Relaxed surfaces of SiP (P-3m1)

Miller indices refer to the conventional cell with roughly a = 3.5 Å, c = 7.6 Å. A slab's termination, or an adsorbate's site, needn't be the most stable one. Unless it was free, the lattice is the bulk crystal's, which may come from another functional.

A (0001) slab (4 P and 4 Si atoms), relaxed in r2SCAN:
8
Lattice="3.5344 0 0 -1.7672 3.0609 0 0 0 26.0838" pbc="T T F"
P 1.767 1.02 6.882
Si 0 0 7.863
Si 0 0 10.198
P 0 2.041 11.178
P 1.767 1.02 14.905
Si 0 0 15.886
Si 0 0 18.221
P 0 2.041 19.202
